Relaxed structures: MgNbVO2F8

In MgNbVO2F8, every Nb atom was replaced by P, As or Ta. Each began in the structure of MgNbVO2F8, and the atoms and the lattice relaxed within its symmetry.

MgNbVO2F8 (Cm), relaxed in vdW-DF (SIESTA):
{"group": "Cm", "cell": {"a": 8.743, "b": 6.634, "c": 7.59, "beta": 116.02}, "sites": [["F", "2a", 0.0432, 0.5, 0.8569], ["F", "2a", 0.1114, 0, 0.8054], ["F", "2a", 0.3977, 0.5, 0.1842], ["F", "2a", 0.4437, 0, 0.1449], ["F", "4b", 0.1671, 0.2087, 0.1611], ["F", "4b", 0.3298, 0.2751, 0.8347], ["Mg", "2a", 0.4968, 0.5, 0.9872], ["Nb", "2a", 0.19, 0.5, 0.2318], ["O", "2a", 0.2406, 0, 0.5422], ["O", "2a", 0.2719, 0.5, 0.4831], ["V", "2a", 0.311, 0, 0.7728]]}

MgVPO2F8 (Cm), relaxed in rVV10 (our DFT code) (doubtful: two programs disagree under rVV10):
{"group": "Cm", "cell": {"a": 8.503, "b": 6.207, "c": 7.73, "beta": 118.83}, "sites": [["F", "2a", 0.0071, 0.5, 0.8645], ["F", "2a", 0.1774, 0, 0.8578], ["F", "2a", 0.3576, 0.5, 0.1408], ["F", "2a", 0.4858, 0, 0.2302], ["F", "4b", 0.1623, 0.2147, 0.1656], ["F", "4b", 0.3163, 0.2786, 0.7954], ["Mg", "2a", 0.4862, 0.5, 0.9931], ["O", "2a", 0.2002, 0, 0.5248], ["O", "2a", 0.3349, 0.5, 0.4772], ["P", "2a", 0.2919, 0, 0.7404], ["V", "2a", 0.2016, 0.5, 0.2491]]}

MgVPO2F8 (Cm), relaxed in BEEF-vdW (VASP):
{"group": "Cm", "cell": {"a": 8.916, "b": 6.212, "c": 8.011, "beta": 119.53}, "sites": [["F", "2a", 0.0034, 0.5, 0.8541], ["F", "2a", 0.205, 0, 0.8671], ["F", "2a", 0.3421, 0.5, 0.1359], ["F", "2a", 0.4989, 0, 0.2492], ["F", "4b", 0.1495, 0.2161, 0.1591], ["F", "4b", 0.3239, 0.2807, 0.7927], ["Mg", "2a", 0.47, 0.5, 0.0002], ["O", "2a", 0.2017, 0, 0.533], ["O", "2a", 0.3363, 0.5, 0.4672], ["P", "2a", 0.2982, 0, 0.7413], ["V", "2a", 0.1976, 0.5, 0.2484]]}

MgVPO2F8 (Cm), relaxed in HSE06+D3(BJ) (our DFT code):
{"group": "Cm", "cell": {"a": 8.641, "b": 6.099, "c": 7.763, "beta": 119.67}, "sites": [["F", "2a", 0.0034, 0.5, 0.8637], ["F", "2a", 0.1896, 0, 0.8603], ["F", "2a", 0.3484, 0.5, 0.1373], ["F", "2a", 0.4943, 0, 0.234], ["F", "4b", 0.1578, 0.2154, 0.162], ["F", "4b", 0.3193, 0.2767, 0.7948], ["Mg", "2a", 0.4785, 0.5, 0.9998], ["O", "2a", 0.2016, 0, 0.5299], ["O", "2a", 0.3344, 0.5, 0.4699], ["P", "2a", 0.2946, 0, 0.7436], ["V", "2a", 0.201, 0.5, 0.248]]}

MgVPO2F8 (Cm), relaxed in vdW-DF (SIESTA):
{"group": "Cm", "cell": {"a": 8.403, "b": 6.234, "c": 7.794, "beta": 117.39}, "sites": [["F", "2a", 0.0125, 0.5, 0.7451], ["F", "2a", 0.1475, 0, 0.8622], ["F", "2a", 0.3143, 0.5, 0.1336], ["F", "2a", 0.488, 0, 0.1418], ["F", "4b", 0.1851, 0.2184, 0.2141], ["F", "4b", 0.343, 0.2832, 0.8328], ["Mg", "2a", 0.0157, 0, 0.0126], ["O", "2a", 0.1609, 0, 0.5228], ["O", "2a", 0.2982, 0.5, 0.4785], ["P", "2a", 0.2056, 0.5, 0.2657], ["V", "2a", 0.3013, 0, 0.7441]]}

MgVAsO2F8 (Cm), relaxed in rVV10 (our DFT code) (doubtful: two programs disagree under rVV10):
{"group": "Cm", "cell": {"a": 8.476, "b": 6.333, "c": 7.812, "beta": 117.37}, "sites": [["As", "2a", 0.2048, 0.5, 0.2543], ["F", "2a", 0.0327, 0.5, 0.8235], ["F", "2a", 0.1222, 0, 0.837], ["F", "2a", 0.3696, 0.5, 0.1648], ["F", "2a", 0.4679, 0, 0.1382], ["F", "4b", 0.1753, 0.2205, 0.1715], ["F", "4b", 0.3271, 0.2838, 0.8301], ["Mg", "2a", 0.4957, 0.5, 0.9923], ["O", "2a", 0.2011, 0, 0.5363], ["O", "2a", 0.2987, 0.5, 0.4876], ["V", "2a", 0.3024, 0, 0.7628]]}

MgVAsO2F8 (Cm), relaxed in BEEF-vdW (VASP):
{"group": "Cm", "cell": {"a": 8.603, "b": 6.372, "c": 7.996, "beta": 115.86}, "sites": [["As", "2a", 0.2028, 0.5, 0.2537], ["F", "2a", 0.0252, 0.5, 0.8052], ["F", "2a", 0.1299, 0, 0.8449], ["F", "2a", 0.3606, 0.5, 0.1578], ["F", "2a", 0.4732, 0, 0.1458], ["F", "4b", 0.1721, 0.2222, 0.1722], ["F", "4b", 0.334, 0.2814, 0.8347], ["Mg", "2a", 0.4971, 0.5, 0.9928], ["O", "2a", 0.1999, 0, 0.5444], ["O", "2a", 0.2956, 0.5, 0.479], ["V", "2a", 0.3035, 0, 0.7624]]}

MgVAsO2F8 (Cm), relaxed in HSE06+D3(BJ) (our DFT code):
{"group": "Cm", "cell": {"a": 8.413, "b": 6.244, "c": 7.787, "beta": 117.08}, "sites": [["As", "2a", 0.2044, 0.5, 0.2514], ["F", "2a", 0.0283, 0.5, 0.8186], ["F", "2a", 0.128, 0, 0.843], ["F", "2a", 0.3599, 0.5, 0.158], ["F", "2a", 0.4738, 0, 0.1402], ["F", "4b", 0.1739, 0.2246, 0.1727], ["F", "4b", 0.3298, 0.2818, 0.8333], ["Mg", "2a", 0.4967, 0.5, 0.9911], ["O", "2a", 0.2008, 0, 0.5426], ["O", "2a", 0.2985, 0.5, 0.4802], ["V", "2a", 0.3021, 0, 0.7628]]}

MgTaVO2F8 (Cm), relaxed in rVV10 (our DFT code) (doubtful: two programs disagree under rVV10):
{"group": "Cm", "cell": {"a": 8.833, "b": 6.603, "c": 7.565, "beta": 117.67}, "sites": [["F", "2a", 0.0523, 0.5, 0.8559], ["F", "2a", 0.1083, 0, 0.8292], ["F", "2a", 0.3836, 0.5, 0.1827], ["F", "2a", 0.4593, 0, 0.1383], ["F", "4b", 0.1683, 0.2246, 0.1645], ["F", "4b", 0.3352, 0.2925, 0.8394], ["Mg", "2a", 0.0047, 0, 0.0159], ["O", "2a", 0.2133, 0, 0.5167], ["O", "2a", 0.2714, 0.5, 0.456], ["Ta", "2a", 0.3073, 0, 0.7752], ["V", "2a", 0.1929, 0.5, 0.2225]]}

MgTaVO2F8 (Cm), relaxed in BEEF-vdW (VASP):
{"group": "Cm", "cell": {"a": 8.92, "b": 6.644, "c": 7.837, "beta": 117.12}, "sites": [["F", "2a", 0.0474, 0.5, 0.85], ["F", "2a", 0.1139, 0, 0.8374], ["F", "2a", 0.3799, 0.5, 0.1762], ["F", "2a", 0.4627, 0, 0.1376], ["F", "4b", 0.1669, 0.225, 0.1639], ["F", "4b", 0.3376, 0.2906, 0.8417], ["Mg", "2a", 0.0038, 0, 0.0134], ["O", "2a", 0.2124, 0, 0.53], ["O", "2a", 0.2703, 0.5, 0.4456], ["Ta", "2a", 0.3077, 0, 0.7777], ["V", "2a", 0.193, 0.5, 0.2208]]}

MgTaVO2F8 (Cm), relaxed in HSE06+D3(BJ) (our DFT code):
{"group": "Cm", "cell": {"a": 8.74, "b": 6.53, "c": 7.574, "beta": 117.48}, "sites": [["F", "2a", 0.0518, 0.5, 0.8581], ["F", "2a", 0.1113, 0, 0.8336], ["F", "2a", 0.3808, 0.5, 0.1796], ["F", "2a", 0.46, 0, 0.1348], ["F", "4b", 0.1671, 0.2261, 0.1635], ["F", "4b", 0.3372, 0.2915, 0.8411], ["Mg", "2a", 0.005, 0, 0.0166], ["O", "2a", 0.2147, 0, 0.5243], ["O", "2a", 0.2679, 0.5, 0.4462], ["Ta", "2a", 0.308, 0, 0.7776], ["V", "2a", 0.192, 0.5, 0.2199]]}

MgTaVO2F8 (Cm), relaxed in vdW-DF (SIESTA):
{"group": "Cm", "cell": {"a": 8.755, "b": 6.623, "c": 7.587, "beta": 116.38}, "sites": [["F", "2a", 0.0426, 0.5, 0.8581], ["F", "2a", 0.111, 0, 0.8058], ["F", "2a", 0.397, 0.5, 0.1823], ["F", "2a", 0.4459, 0, 0.1479], ["F", "4b", 0.168, 0.2089, 0.1613], ["F", "4b", 0.3287, 0.2748, 0.8353], ["Mg", "2a", 0.4961, 0.5, 0.9858], ["O", "2a", 0.2377, 0, 0.5408], ["O", "2a", 0.2766, 0.5, 0.4841], ["Ta", "2a", 0.1908, 0.5, 0.2299], ["V", "2a", 0.3089, 0, 0.7719]]}

MgVAsO2F8 (Cm), held on the lattice of MgNbVO2F8, relaxed in r2SCAN+D3(BJ) (our DFT code) (doubtful: two programs disagree under rVV10):
{"group": "Cm", "cell": {"a": 8.711, "b": 6.534, "c": 7.583, "beta": 117.52}, "sites": [["As", "2a", 0.3001, 0, 0.7555], ["F", "2a", 0.0258, 0.5, 0.8565], ["F", "2a", 0.1455, 0, 0.8482], ["F", "2a", 0.3653, 0.5, 0.1506], ["F", "2a", 0.4714, 0, 0.1716], ["F", "4b", 0.1654, 0.2248, 0.1626], ["F", "4b", 0.3334, 0.2644, 0.8383], ["Mg", "2a", 0.0082, 0, 0.0144], ["O", "2a", 0.2022, 0, 0.5186], ["O", "2a", 0.2922, 0.5, 0.4564], ["V", "2a", 0.1919, 0.5, 0.2263]]}

MgVAsO2F8 (Cm), held on the lattice of MgNbVO2F8, relaxed in rVV10 (our DFT code) (doubtful: two programs disagree under rVV10):
{"group": "Cm", "cell": {"a": 8.805, "b": 6.602, "c": 7.606, "beta": 117.52}, "sites": [["As", "2a", 0.2988, 0, 0.7505], ["F", "2a", 0.0275, 0.5, 0.854], ["F", "2a", 0.141, 0, 0.8449], ["F", "2a", 0.3671, 0.5, 0.1536], ["F", "2a", 0.4727, 0, 0.1773], ["F", "4b", 0.1664, 0.2238, 0.1656], ["F", "4b", 0.3323, 0.2689, 0.8358], ["Mg", "2a", 0.0083, 0, 0.0144], ["O", "2a", 0.1995, 0, 0.5102], ["O", "2a", 0.2949, 0.5, 0.4625], ["V", "2a", 0.1929, 0.5, 0.2297]]}

MgVAsO2F8 (Cm), held on the lattice of MgNbVO2F8, relaxed in BEEF-vdW (VASP):
{"group": "Cm", "cell": {"a": 8.901, "b": 6.64, "c": 7.854, "beta": 116.99}, "sites": [["As", "2a", 0.297, 0, 0.7499], ["F", "2a", 0.0215, 0.5, 0.8508], ["F", "2a", 0.1466, 0, 0.85], ["F", "2a", 0.363, 0.5, 0.1472], ["F", "2a", 0.4808, 0, 0.1922], ["F", "4b", 0.1637, 0.2251, 0.1635], ["F", "4b", 0.3314, 0.268, 0.8325], ["Mg", "2a", 0.0072, 0, 0.0143], ["O", "2a", 0.1981, 0, 0.5182], ["O", "2a", 0.3008, 0.5, 0.4546], ["V", "2a", 0.1949, 0.5, 0.2307]]}

MgVAsO2F8 (Cm), held on the lattice of MgNbVO2F8, relaxed in HSE06+D3(BJ) (our DFT code):
{"group": "Cm", "cell": {"a": 8.711, "b": 6.525, "c": 7.602, "beta": 117.32}, "sites": [["As", "2a", 0.298, 0, 0.7528], ["F", "2a", 0.0217, 0.5, 0.8525], ["F", "2a", 0.1476, 0, 0.8496], ["F", "2a", 0.3629, 0.5, 0.1475], ["F", "2a", 0.4768, 0, 0.1814], ["F", "4b", 0.1653, 0.2261, 0.163], ["F", "4b", 0.332, 0.2628, 0.8351], ["Mg", "2a", 0.0099, 0, 0.0181], ["O", "2a", 0.199, 0, 0.5175], ["O", "2a", 0.2959, 0.5, 0.455], ["V", "2a", 0.1937, 0.5, 0.2293]]}

MgVAsO2F8 (Cm), held on the lattice of MgNbVO2F8, relaxed in vdW-DF (SIESTA):
{"group": "Cm", "cell": {"a": 8.734, "b": 6.637, "c": 7.572, "beta": 115.78}, "sites": [["As", "2a", 0.1979, 0.5, 0.2568], ["F", "2a", 0.031, 0.5, 0.8198], ["F", "2a", 0.1248, 0, 0.8313], ["F", "2a", 0.3764, 0.5, 0.176], ["F", "2a", 0.4658, 0, 0.1513], ["F", "4b", 0.1701, 0.2315, 0.1589], ["F", "4b", 0.3302, 0.2745, 0.8335], ["Mg", "2a", 0.4898, 0.5, 0.9867], ["O", "2a", 0.2168, 0, 0.5321], ["O", "2a", 0.2875, 0.5, 0.4973], ["V", "2a", 0.3095, 0, 0.764]]}
